Relaxed structures from a DFT study of Al at the (11-23)[1-100] symmetric tilt grain boundary in hcp Ru

They can include metastable forms and reference structures, such as a clean host or a free molecule. Learned potentials proposed many of the starting structures, and made any amorphous part.

A bicrystal and its third vector (Ru156), relaxed in r2SCAN:
156
Lattice="7.0255 -5.8839 0 7.0255 5.8839 0 0 0 26.0402" pbc="T T T"
Ru 4.684 -3.163 0
Ru 9.367 -3.163 0
Ru 7.025 2.721 0
Ru 1.208 0.244 0.577
Ru 5.891 0.244 0.577
Ru 10.575 0.244 0.577
Ru 6.914 -2.147 1.21
Ru 4.572 3.737 1.21
Ru 9.256 3.737 1.21
Ru 6.076 -4.634 1.688
Ru 3.734 1.25 1.688
Ru 8.418 1.25 1.688
Ru 4.518 -1.294 2.031
Ru 9.202 -1.294 2.031
Ru 6.86 4.59 2.031
Ru 8.398 -3.758 2.559
Ru 6.056 2.126 2.559
Ru 10.74 2.126 2.559
Ru 2.165 -0.334 3.083
Ru 6.848 -0.334 3.083
Ru 11.532 -0.334 3.083
Ru 6.062 -2.787 3.597
Ru 3.72 3.097 3.597
Ru 8.404 3.097 3.597
Ru 6.858 -5.276 4.08
Ru 4.516 0.608 4.08
Ru 9.2 0.608 4.08
Ru 3.724 -1.875 4.543
Ru 8.407 -1.875 4.543
Ru 6.065 4.009 4.543
Ru 2.163 1.542 5.033
Ru 6.847 1.542 5.033
Ru 11.53 1.542 5.033
Ru 1.386 -0.927 5.53
Ru 6.07 -0.927 5.53
Ru 10.753 -0.927 5.53
Ru 6.854 -3.404 6.019
Ru 4.512 2.48 6.019
Ru 9.196 2.48 6.019
Ru 3.723 0 6.51
Ru 8.406 0 6.51
Ru 13.09 0 6.51
Ru 4.512 -2.48 7.001
Ru 9.196 -2.48 7.001
Ru 6.854 3.404 7.001
Ru 1.386 0.927 7.49
Ru 6.07 0.927 7.49
Ru 10.753 0.927 7.49
Ru 2.163 -1.542 7.987
Ru 6.847 -1.542 7.987
Ru 11.53 -1.542 7.987
Ru 6.065 -4.009 8.477
Ru 3.724 1.875 8.477
Ru 8.407 1.875 8.477
Ru 4.516 -0.608 8.94
Ru 9.2 -0.608 8.94
Ru 6.858 5.276 8.94
Ru 3.72 -3.097 9.423
Ru 8.404 -3.097 9.423
Ru 6.062 2.787 9.423
Ru 2.165 0.334 9.937
Ru 6.848 0.334 9.937
Ru 11.532 0.334 9.937
Ru 6.056 -2.126 10.461
Ru 10.74 -2.126 10.461
Ru 8.398 3.758 10.461
Ru 6.86 -4.59 10.989
Ru 4.518 1.294 10.989
Ru 9.202 1.294 10.989
Ru 3.734 -1.25 11.332
Ru 8.418 -1.25 11.332
Ru 6.076 4.634 11.332
Ru 4.572 -3.737 11.81
Ru 9.256 -3.737 11.81
Ru 6.914 2.147 11.81
Ru 1.208 -0.244 12.443
Ru 5.891 -0.244 12.443
Ru 10.575 -0.244 12.443
Ru 7.025 -2.721 13.02
Ru 4.684 3.163 13.02
Ru 9.367 3.163 13.02
Ru 3.476 -0.244 13.597
Ru 8.16 -0.244 13.597
Ru 12.843 -0.244 13.597
Ru 4.795 -3.737 14.23
Ru 9.479 -3.737 14.23
Ru 7.137 2.147 14.23
Ru 5.633 -1.25 14.708
Ru 10.317 -1.25 14.708
Ru 7.975 4.634 14.708
Ru 7.191 -4.59 15.051
Ru 4.849 1.294 15.051
Ru 9.533 1.294 15.051
Ru 3.311 -2.126 15.579
Ru 7.995 -2.126 15.579
Ru 5.653 3.758 15.579
Ru 2.519 0.334 16.103
Ru 7.203 0.334 16.103
Ru 11.886 0.334 16.103
Ru 5.647 -3.097 16.617
Ru 10.331 -3.097 16.617
Ru 7.989 2.787 16.617
Ru 4.851 -0.608 17.1
Ru 9.534 -0.608 17.1
Ru 7.193 5.276 17.1
Ru 7.985 -4.009 17.563
Ru 5.644 1.875 17.563
Ru 10.327 1.875 17.563
Ru 2.521 -1.542 18.054
Ru 7.204 -1.542 18.054
Ru 11.888 -1.542 18.054
Ru 3.298 0.927 18.55
Ru 7.981 0.927 18.55
Ru 12.665 0.927 18.55
Ru 4.855 -2.48 19.039
Ru 9.539 -2.48 19.039
Ru 7.197 3.404 19.039
Ru 0.961 0 19.53
Ru 5.645 0 19.53
Ru 10.328 0 19.53
Ru 7.197 -3.404 20.021
Ru 4.855 2.48 20.021
Ru 9.539 2.48 20.021
Ru 3.298 -0.927 20.51
Ru 7.981 -0.927 20.51
Ru 12.665 -0.927 20.51
Ru 2.521 1.542 21.007
Ru 7.204 1.542 21.007
Ru 11.888 1.542 21.007
Ru 5.644 -1.875 21.497
Ru 10.327 -1.875 21.497
Ru 7.985 4.009 21.497
Ru 7.193 -5.276 21.96
Ru 4.851 0.608 21.96
Ru 9.534 0.608 21.96
Ru 7.989 -2.787 22.443
Ru 5.647 3.097 22.443
Ru 10.331 3.097 22.443
Ru 2.519 -0.334 22.958
Ru 7.203 -0.334 22.958
Ru 11.886 -0.334 22.958
Ru 5.653 -3.758 23.481
Ru 3.311 2.126 23.481
Ru 7.995 2.126 23.481
Ru 4.849 -1.294 24.009
Ru 9.533 -1.294 24.009
Ru 7.191 4.59 24.009
Ru 7.975 -4.634 24.352
Ru 5.633 1.25 24.352
Ru 10.317 1.25 24.352
Ru 7.137 -2.147 24.83
Ru 4.795 3.737 24.83
Ru 9.479 3.737 24.83
Ru 3.476 0.244 25.463
Ru 8.16 0.244 25.463
Ru 12.843 0.244 25.463

A bicrystal and its third vector (Ru52), relaxed in r2SCAN:
{"group": "C222_1", "cell": {"a": 4.684, "b": 11.768, "c": 26.042}, "sites": [["Ru", "4a", 0.2055, 0.5, 0.5], ["Ru", "4b", 0, 0.231, 0.75], ["Ru", "8c", 0.0239, 0.1825, 0.2965], ["Ru", "8c", 0.0354, 0.39, 0.672], ["Ru", "8c", 0.0356, 0.4483, 0.4067], ["Ru", "8c", 0.0364, 0.2893, 0.4812], ["Ru", "8c", 0.0378, 0.0285, 0.3683], ["Ru", "8c", 0.0385, 0.131, 0.5567], ["Ru", "8c", 0.2027, 0.3938, 0.3149], ["Ru", "8c", 0.204, 0.0788, 0.4624], ["Ru", "8c", 0.205, 0.3407, 0.5755], ["Ru", "8c", 0.2059, 0.2369, 0.3881], ["Ru", "8c", 0.207, 0.1806, 0.6517], ["Ru", "8c", 0.2421, 0.0206, 0.7279]]}
